Relaxed point defects in MgCdSi2As4 (I-4)

Each is one defect in a periodic cell, named by the atoms that it adds and removes. Nearby atoms may have rearranged, and its site needn't be the most stable one. Unless it was free, the lattice is the bulk crystal's, which may come from another functional.

One interstitial Ag atom (AgAs24Cd6Mg6Si12, charge +1), relaxed in r2SCAN:
49
Lattice="-8.8696 2.9565 -5.4115 -2.9565 8.8696 5.4115 2.9565 8.8696 -5.4115" pbc="T T T"
Cd -5.881 8.917 -8.12
As -4.383 10.62 -6.759
As -7.391 7.26 -6.703
As -7.392 13.103 -6.731
Si -5.922 5.98 -5.403
Mg -8.877 8.917 -5.378
Mg -2.978 8.943 -5.377
Si -5.883 11.86 -5.425
Mg -8.82 14.83 -5.414
As -7.145 4.447 -4.092
As -4.637 7.438 -4.072
As 1.267 7.438 -4.078
As -7.126 10.349 -4.098
As -1.239 10.352 -4.075
As -4.643 13.357 -4.077
As -7.13 16.308 -4.098
Cd -8.882 11.785 -2.759
Si -5.929 14.813 -2.751
Si -5.88 3.007 -2.717
Cd -8.848 5.927 -2.703
Cd -2.951 5.931 -2.705
Si -5.916 8.873 -2.719
Si 0.024 8.901 -2.711
Cd -2.915 11.888 -2.713
Cd -3.108 17.546 -2.543
As -7.496 13.639 -1.46
As -1.422 7.626 -1.354
As -4.421 10.137 -1.362
As -1.424 1.723 -1.288
As -4.43 4.239 -1.313
As -7.347 7.633 -1.33
As -10.344 10.14 -1.325
As -1.434 13.56 -1.313
As -4.562 15.964 -1.194
Mg -6.039 12.015 -0.241
Si -2.948 2.99 0.018
Mg -5.893 5.938 0
Si -8.826 8.905 -0.021
Si -2.901 8.87 -0.025
Mg -11.786 11.821 0.016
Si -2.925 14.784 0.027
As -1.681 4.473 1.347
As -4.182 7.383 1.338
As -7.573 10.42 1.313
As -1.653 10.403 1.322
As -4.197 13.285 1.345
Ag -4.712 10.433 1.368
Si -2.931 5.922 2.714
Si -2.888 11.876 2.757

One interstitial Ag atom (AgAs24Cd6Mg6Si12, charge +3), relaxed in r2SCAN:
49
Lattice="-8.8696 2.9565 -5.4115 -2.9565 8.8696 5.4115 2.9565 8.8696 -5.4115" pbc="T T T"
Cd -5.688 9.047 -7.99
As -7.266 12.947 -6.878
As -7.462 7.16 -6.771
As -4.273 10.641 -6.616
Mg -8.739 14.551 -5.639
Si -5.931 5.885 -5.453
Si -5.884 11.806 -5.354
Si -0.03 11.81 -5.369
Mg -2.948 8.798 -5.326
As -7.205 16.202 -4.166
As -7.184 4.398 -4.119
As 1.199 7.325 -4.132
As -4.725 7.389 -4.098
As -7.199 10.317 -4.094
As -4.665 13.36 -4.061
As -1.23 10.274 -4.039
Cd -8.84 5.954 -2.77
Cd -3.007 17.734 -2.752
Si -5.88 2.989 -2.711
Cd -3.019 5.951 -2.693
Si -5.972 8.837 -2.733
Si 0.003 8.783 -2.688
Cd -8.872 11.837 -2.732
Cd -3.012 11.755 -2.736
Si -5.966 14.787 -2.725
As -10.392 10.133 -1.362
As -4.525 10.1 -1.362
As -7.404 13.531 -1.369
As -1.515 13.529 -1.376
As -4.525 16.063 -1.379
As -1.547 1.644 -1.278
As -4.433 4.21 -1.312
As -7.396 7.608 -1.32
As -1.489 7.614 -1.326
Si -2.993 8.885 -0.055
Mg -5.999 11.799 -0.055
Si -3.109 14.756 -0.063
Mg -5.915 5.915 -0.019
Mg -0.041 5.932 -0.015
Si -8.901 8.879 -0.046
Mg -0.015 17.698 0.01
As -1.714 4.458 1.322
As -4.23 7.399 1.311
As -7.66 10.361 1.311
Ag -1.231 13.246 1.335
As -4.356 13.259 1.321
As -1.765 10.385 1.355
Si -2.95 5.932 2.665
Si -3.111 11.79 2.742

One interstitial Ag atom (AgAs24Cd6Mg6Si12, charge -1), relaxed in r2SCAN:
49
Lattice="-8.8696 2.9565 -5.4115 -2.9565 8.8696 5.4115 2.9565 8.8696 -5.4115" pbc="T T T"
Si -2.939 11.802 -8.111
Cd -5.68 9.033 -7.833
As -7.261 12.998 -6.851
As -7.442 7.141 -6.673
As -4.217 10.631 -6.507
Si -5.971 17.751 -5.45
Si -5.944 5.887 -5.374
Mg 2.896 8.823 -5.4
Si -5.88 11.845 -5.368
Si -0.009 11.797 -5.422
Mg -2.977 14.77 -5.432
Mg -2.862 8.812 -5.26
As -7.185 4.361 -4.072
As -4.711 7.421 -4.064
As -7.196 10.366 -4.08
As -4.705 13.405 -4.056
As -7.198 16.224 -4.118
As 1.29 7.343 -3.968
As -1.229 10.372 -3.985
Cd -8.83 5.991 -2.814
Cd -3.039 11.844 -2.761
Cd -2.999 5.918 -2.72
Si -5.961 8.894 -2.72
Si 0.016 8.86 -2.721
Cd -8.948 11.85 -2.724
Si -5.956 14.839 -2.682
Cd -3.014 17.727 -2.69
As -1.484 7.646 -1.365
As -10.444 10.105 -1.385
As -4.488 10.135 -1.354
As -1.467 13.492 -1.406
As -1.479 1.672 -1.338
As -4.446 4.204 -1.327
As -7.396 7.633 -1.331
As -7.413 13.544 -1.337
As -4.464 16.028 -1.27
Mg 0.094 11.679 -0.283
Mg -0.01 5.971 -0.034
Si -3.004 8.869 -0.038
Mg -5.972 11.818 -0.021
Si -2.895 14.701 0.051
As -1.693 10.386 1.213
As -1.699 4.475 1.258
As -4.272 7.385 1.289
As -7.646 10.34 1.311
As -4.287 13.27 1.328
Ag -1.114 13.277 1.406
Si -3.029 5.883 2.595
Si -2.957 11.824 2.65

One interstitial Ag atom (AgAs24Cd6Mg6Si12, atomic moments summing to 0.4 μB), relaxed in r2SCAN:
49
Lattice="-8.8696 2.9565 -5.4115 -2.9565 8.8696 5.4115 2.9565 8.8696 -5.4115" pbc="T T T"
Cd -5.712 9.058 -7.879
As -7.266 12.987 -6.854
As -7.445 7.15 -6.691
As -4.237 10.637 -6.551
Si -5.931 5.891 -5.396
Mg 2.924 8.836 -5.399
Si -5.88 11.833 -5.367
Si -0.006 11.815 -5.412
Si -5.96 17.749 -5.434
Mg -2.889 8.82 -5.285
As -7.178 4.381 -4.082
As -4.705 7.416 -4.072
As -7.186 10.35 -4.081
As -4.679 13.378 -4.062
As -7.207 16.223 -4.116
As 1.256 7.358 -4.039
As -1.228 10.351 -4.018
Cd -8.831 5.98 -2.786
Si -5.888 2.963 -2.706
Cd -2.982 5.934 -2.714
Si -5.954 8.879 -2.715
Si 0.012 8.85 -2.721
Cd -8.916 11.844 -2.72
Cd -3.019 11.815 -2.739
Si -5.955 14.81 -2.702
Cd -2.996 17.735 -2.717
As -10.413 10.116 -1.363
As -1.475 13.502 -1.381
As -1.491 1.664 -1.316
As -4.435 4.216 -1.327
As -7.393 7.631 -1.32
As -1.475 7.642 -1.347
As -4.486 10.122 -1.343
As -7.4 13.536 -1.336
As -4.485 16.049 -1.317
Mg 0.105 11.66 -0.257
Mg -5.926 5.91 -0.021
Mg -0.019 5.96 -0.015
Si -2.995 8.868 -0.025
Mg -5.966 11.807 -0.023
Si -2.974 14.745 -0.008
As -1.704 4.472 1.293
As -4.251 7.376 1.304
As -7.647 10.353 1.321
As -1.708 10.381 1.265
As -4.284 13.267 1.322
Ag -1.15 13.277 1.394
Si -2.996 5.905 2.643
Si -3.002 11.802 2.692

One interstitial Ag atom (AgAs24Cd6Mg6Si12, charge +2, atomic moments summing to 0.5 μB), relaxed in r2SCAN:
49
Lattice="-8.8696 2.9565 -5.4115 -2.9565 8.8696 5.4115 2.9565 8.8696 -5.4115" pbc="T T T"
Cd -5.706 9.051 -7.986
As -7.28 12.955 -6.873
As -7.459 7.156 -6.754
As -4.274 10.634 -6.62
Si -5.93 5.888 -5.438
Si -5.892 11.802 -5.371
Si -0.03 11.815 -5.391
Mg -2.938 8.809 -5.334
As -7.212 16.199 -4.16
As -7.186 4.397 -4.112
As 1.203 7.343 -4.125
As -4.711 7.397 -4.096
As -7.195 10.316 -4.097
As -4.672 13.349 -4.074
As -1.238 10.296 -4.046
Cd -8.839 5.952 -2.764
Si -5.888 2.987 -2.722
Cd -3.011 5.945 -2.697
Si -5.965 8.843 -2.729
Si -0.004 8.803 -2.707
Cd -8.881 11.831 -2.732
Cd -3.022 11.761 -2.734
Si -5.968 14.776 -2.729
Cd -2.998 17.737 -2.744
As -10.394 10.129 -1.354
As -7.406 13.527 -1.358
As -1.515 13.524 -1.379
As -4.52 16.054 -1.38
As -1.531 1.65 -1.288
As -4.446 4.214 -1.318
As -7.397 7.612 -1.322
As -1.485 7.617 -1.33
As -4.516 10.097 -1.349
Mg 0.113 11.608 -0.237
Si -3.087 14.762 -0.058
Mg -5.925 5.913 -0.02
Mg -0.043 5.929 -0.01
Si -8.905 8.875 -0.037
Si -2.998 8.87 -0.04
Mg -5.991 11.793 -0.045
Mg -0.019 17.707 0.006
As -1.718 4.449 1.323
As -4.238 7.38 1.315
As -7.659 10.354 1.319
As -1.755 10.375 1.337
Ag -1.228 13.249 1.343
As -4.337 13.261 1.319
Si -2.958 5.926 2.668
Si -3.087 11.788 2.731
